Relaxed structures from a DFT study of cyclo[CH(O)CHCHCHCH] adsorbed on Ir(111)

They can include metastable forms and reference structures, such as a clean host or a free molecule. Learned potentials proposed many of the starting structures, and made any amorphous part.

A slab (C5H5Ir96O), relaxed in rev-vdW-DF2 with the first 64 atoms held:
107
Lattice="10.9144 0 0 -5.4572 9.4522 0 0 0 27.5" pbc="T T F"
Ir 1.364 0.788 6
Ir 4.093 0.788 6
Ir 6.822 0.788 6
Ir 9.55 0.788 6
Ir 0 3.151 6
Ir 2.729 3.151 6
Ir 5.457 3.151 6
Ir 8.186 3.151 6
Ir -1.364 5.514 6
Ir 1.364 5.514 6
Ir 4.093 5.514 6
Ir 6.822 5.514 6
Ir -2.729 7.877 6
Ir 0 7.877 6
Ir 2.729 7.877 6
Ir 5.457 7.877 6
Ir 0 0 8.228
Ir 2.729 0 8.228
Ir 5.457 0 8.228
Ir 8.186 0 8.228
Ir -1.364 2.363 8.228
Ir 1.364 2.363 8.228
Ir 4.093 2.363 8.228
Ir 6.822 2.363 8.228
Ir -2.729 4.726 8.228
Ir 0 4.726 8.228
Ir 2.729 4.726 8.228
Ir 5.457 4.726 8.228
Ir -4.093 7.089 8.228
Ir -1.364 7.089 8.228
Ir 1.364 7.089 8.228
Ir 4.093 7.089 8.228
Ir 0 1.575 10.456
Ir 2.729 1.575 10.456
Ir 5.457 1.575 10.456
Ir 8.186 1.575 10.456
Ir -1.364 3.938 10.456
Ir 1.364 3.938 10.456
Ir 4.093 3.938 10.456
Ir 6.822 3.938 10.456
Ir -2.729 6.301 10.456
Ir 0 6.301 10.456
Ir 2.729 6.301 10.456
Ir 5.457 6.301 10.456
Ir -4.093 8.665 10.456
Ir -1.364 8.665 10.456
Ir 1.364 8.665 10.456
Ir 4.093 8.665 10.456
Ir 1.364 0.788 12.684
Ir 4.093 0.788 12.684
Ir 6.822 0.788 12.684
Ir 9.55 0.788 12.684
Ir 0 3.151 12.684
Ir 2.729 3.151 12.684
Ir 5.457 3.151 12.684
Ir 8.186 3.151 12.684
Ir -1.364 5.514 12.684
Ir 1.364 5.514 12.684
Ir 4.093 5.514 12.684
Ir 6.822 5.514 12.684
Ir -2.729 7.877 12.684
Ir 0 7.877 12.684
Ir 2.729 7.877 12.684
Ir 5.457 7.877 12.684
Ir 8.192 0.025 14.927
Ir 1.365 2.362 14.889
Ir 4.101 2.362 14.89
Ir 6.841 2.362 14.945
Ir 9.544 2.359 14.94
Ir -2.722 4.72 14.926
Ir -0.006 4.723 14.889
Ir 2.732 4.729 14.889
Ir 5.472 4.725 14.894
Ir -4.07 7.07 14.918
Ir -1.382 7.065 14.924
Ir 1.361 7.091 14.894
Ir 4.103 7.092 14.899
Ir -5.454 9.45 14.903
Ir -2.724 9.435 14.896
Ir 0.004 9.449 14.899
Ir 0.056 1.549 17.075
Ir 5.424 1.548 17.079
Ir 2.741 1.566 17.076
Ir -1.293 3.929 17.107
Ir 1.398 3.936 17.066
Ir 4.079 3.933 17.064
Ir 6.773 3.939 17.107
Ir 0.049 6.318 17.061
Ir 2.739 6.304 17.073
Ir 5.43 6.322 17.059
Ir -4.074 8.662 17.085
Ir -1.361 8.661 17.082
Ir 1.371 8.661 17.076
Ir 4.106 8.659 17.081
Ir 8.194 1.602 17.187
Ir -2.712 6.266 17.309
O 8.196 1.917 19.154
C -1.513 4.12 19.191
C 6.998 4.121 19.192
C -1.998 5.528 19.313
C 7.484 5.528 19.316
C 8.199 3.238 19.617
H -0.568 3.897 19.701
H 6.052 3.899 19.701
H -1.396 6.313 19.774
H 6.883 6.314 19.776
H 8.2 3.154 20.729

A slab (C5H5Ir96O), relaxed in rev-vdW-DF2 with the first 64 atoms held:
107
Lattice="10.9144 0 0 -5.4572 9.4522 0 0 0 27.5" pbc="T T F"
Ir 1.364 0.788 6
Ir 4.093 0.788 6
Ir 6.822 0.788 6
Ir 9.55 0.788 6
Ir 0 3.151 6
Ir 2.729 3.151 6
Ir 5.457 3.151 6
Ir 8.186 3.151 6
Ir -1.364 5.514 6
Ir 1.364 5.514 6
Ir 4.093 5.514 6
Ir 6.822 5.514 6
Ir -2.729 7.877 6
Ir 0 7.877 6
Ir 2.729 7.877 6
Ir 5.457 7.877 6
Ir 0 0 8.228
Ir 2.729 0 8.228
Ir 5.457 0 8.228
Ir 8.186 0 8.228
Ir -1.364 2.363 8.228
Ir 1.364 2.363 8.228
Ir 4.093 2.363 8.228
Ir 6.822 2.363 8.228
Ir -2.729 4.726 8.228
Ir 0 4.726 8.228
Ir 2.729 4.726 8.228
Ir 5.457 4.726 8.228
Ir -4.093 7.089 8.228
Ir -1.364 7.089 8.228
Ir 1.364 7.089 8.228
Ir 4.093 7.089 8.228
Ir 0 1.575 10.456
Ir 2.729 1.575 10.456
Ir 5.457 1.575 10.456
Ir 8.186 1.575 10.456
Ir -1.364 3.938 10.456
Ir 1.364 3.938 10.456
Ir 4.093 3.938 10.456
Ir 6.822 3.938 10.456
Ir -2.729 6.301 10.456
Ir 0 6.301 10.456
Ir 2.729 6.301 10.456
Ir 5.457 6.301 10.456
Ir -4.093 8.665 10.456
Ir -1.364 8.665 10.456
Ir 1.364 8.665 10.456
Ir 4.093 8.665 10.456
Ir 1.364 0.788 12.684
Ir 4.093 0.788 12.684
Ir 6.822 0.788 12.684
Ir 9.55 0.788 12.684
Ir 0 3.151 12.684
Ir 2.729 3.151 12.684
Ir 5.457 3.151 12.684
Ir 8.186 3.151 12.684
Ir -1.364 5.514 12.684
Ir 1.364 5.514 12.684
Ir 4.093 5.514 12.684
Ir 6.822 5.514 12.684
Ir -2.729 7.877 12.684
Ir 0 7.877 12.684
Ir 2.729 7.877 12.684
Ir 5.457 7.877 12.684
Ir -1.365 2.365 14.889
Ir 1.363 2.363 14.889
Ir 4.1 2.354 14.886
Ir 6.825 2.358 14.896
Ir -2.715 4.746 14.911
Ir 0.004 4.737 14.894
Ir 2.73 4.728 14.891
Ir 5.47 4.73 14.894
Ir -4.066 7.084 14.91
Ir -1.357 7.095 14.93
Ir 1.356 7.1 14.94
Ir 4.097 7.084 14.901
Ir -5.448 9.442 14.904
Ir -2.715 9.445 14.901
Ir 2.714 9.437 14.921
Ir 0.001 9.429 14.959
Ir 0 1.572 17.074
Ir 2.721 1.61 17.062
Ir 5.476 1.62 17.075
Ir 8.195 1.58 17.074
Ir -1.349 3.895 17.065
Ir 1.38 3.923 17.071
Ir 4.113 3.931 17.076
Ir 6.83 3.939 17.079
Ir 0.023 6.255 17.13
Ir 2.773 6.263 17.074
Ir 5.468 6.287 17.081
Ir -4.123 8.682 17.064
Ir 4.113 8.656 17.071
Ir -2.694 6.255 17.189
Ir 1.383 8.636 17.164
Ir -1.393 8.732 17.211
O 1.336 8.347 19.134
C -0.415 6.512 19.18
C -1.929 6.601 19.188
C -2.242 8.042 19.246
C -1.053 8.825 19.335
H -3.238 8.413 19.509
H 4.404 0.393 19.725
H 0 5.663 19.738
C 0.115 7.902 19.658
H -2.498 5.925 19.84
H 0.26 7.871 20.762

A slab (C5H5Ir96O), relaxed in rev-vdW-DF2 with the first 64 atoms held:
107
Lattice="10.9144 0 0 -5.4572 9.4522 0 0 0 27.5" pbc="T T F"
Ir 1.364 0.788 6
Ir 4.093 0.788 6
Ir 6.822 0.788 6
Ir 9.55 0.788 6
Ir 0 3.151 6
Ir 2.729 3.151 6
Ir 5.457 3.151 6
Ir 8.186 3.151 6
Ir -1.364 5.514 6
Ir 1.364 5.514 6
Ir 4.093 5.514 6
Ir 6.822 5.514 6
Ir -2.729 7.877 6
Ir 0 7.877 6
Ir 2.729 7.877 6
Ir 5.457 7.877 6
Ir 0 0 8.228
Ir 2.729 0 8.228
Ir 5.457 0 8.228
Ir 8.186 0 8.228
Ir -1.364 2.363 8.228
Ir 1.364 2.363 8.228
Ir 4.093 2.363 8.228
Ir 6.822 2.363 8.228
Ir -2.729 4.726 8.228
Ir 0 4.726 8.228
Ir 2.729 4.726 8.228
Ir 5.457 4.726 8.228
Ir -4.093 7.089 8.228
Ir -1.364 7.089 8.228
Ir 1.364 7.089 8.228
Ir 4.093 7.089 8.228
Ir 0 1.575 10.456
Ir 2.729 1.575 10.456
Ir 5.457 1.575 10.456
Ir 8.186 1.575 10.456
Ir -1.364 3.938 10.456
Ir 1.364 3.938 10.456
Ir 4.093 3.938 10.456
Ir 6.822 3.938 10.456
Ir -2.729 6.301 10.456
Ir 0 6.301 10.456
Ir 2.729 6.301 10.456
Ir 5.457 6.301 10.456
Ir -4.093 8.665 10.456
Ir -1.364 8.665 10.456
Ir 1.364 8.665 10.456
Ir 4.093 8.665 10.456
Ir 1.364 0.788 12.684
Ir 4.093 0.788 12.684
Ir 6.822 0.788 12.684
Ir 9.55 0.788 12.684
Ir 0 3.151 12.684
Ir 2.729 3.151 12.684
Ir 5.457 3.151 12.684
Ir 8.186 3.151 12.684
Ir -1.364 5.514 12.684
Ir 1.364 5.514 12.684
Ir 4.093 5.514 12.684
Ir 6.822 5.514 12.684
Ir -2.729 7.877 12.684
Ir 0 7.877 12.684
Ir 2.729 7.877 12.684
Ir 5.457 7.877 12.684
Ir 2.729 0.004 14.893
Ir 6.85 2.333 14.934
Ir 9.537 2.342 14.923
Ir 1.362 2.365 14.894
Ir 4.106 2.364 14.899
Ir -2.723 4.719 14.893
Ir 0.011 4.73 14.898
Ir 2.74 4.747 14.902
Ir 5.461 4.722 14.893
Ir -4.092 7.089 14.892
Ir -1.352 7.091 14.891
Ir 1.386 7.088 14.914
Ir 4.09 7.09 14.899
Ir 0.021 9.438 14.923
Ir 5.45 9.443 14.903
Ir 2.729 9.431 14.956
Ir 0.049 1.586 17.069
Ir 2.737 1.583 17.078
Ir 5.427 1.602 17.071
Ir -1.348 3.95 17.072
Ir 1.378 3.938 17.072
Ir 4.1 3.942 17.076
Ir 6.83 3.95 17.076
Ir -2.72 6.294 17.076
Ir -0.023 6.273 17.065
Ir 5.499 6.28 17.071
Ir 4.141 8.641 17.126
Ir -4.073 8.663 17.073
Ir -1.401 8.663 17.068
Ir 8.21 1.592 17.163
Ir 2.772 6.306 17.178
Ir 1.278 8.677 17.239
O 8.505 1.404 19.122
C 2.848 7.164 19.18
C 3.71 8.411 19.177
C 1.453 7.649 19.253
C 1.406 9.068 19.362
H 0.624 6.985 19.519
C 8.26 0.133 19.662
H 4.656 8.32 19.728
H 5.995 0.15 19.755
H 3.135 6.324 19.828
H 8.379 0.251 20.763
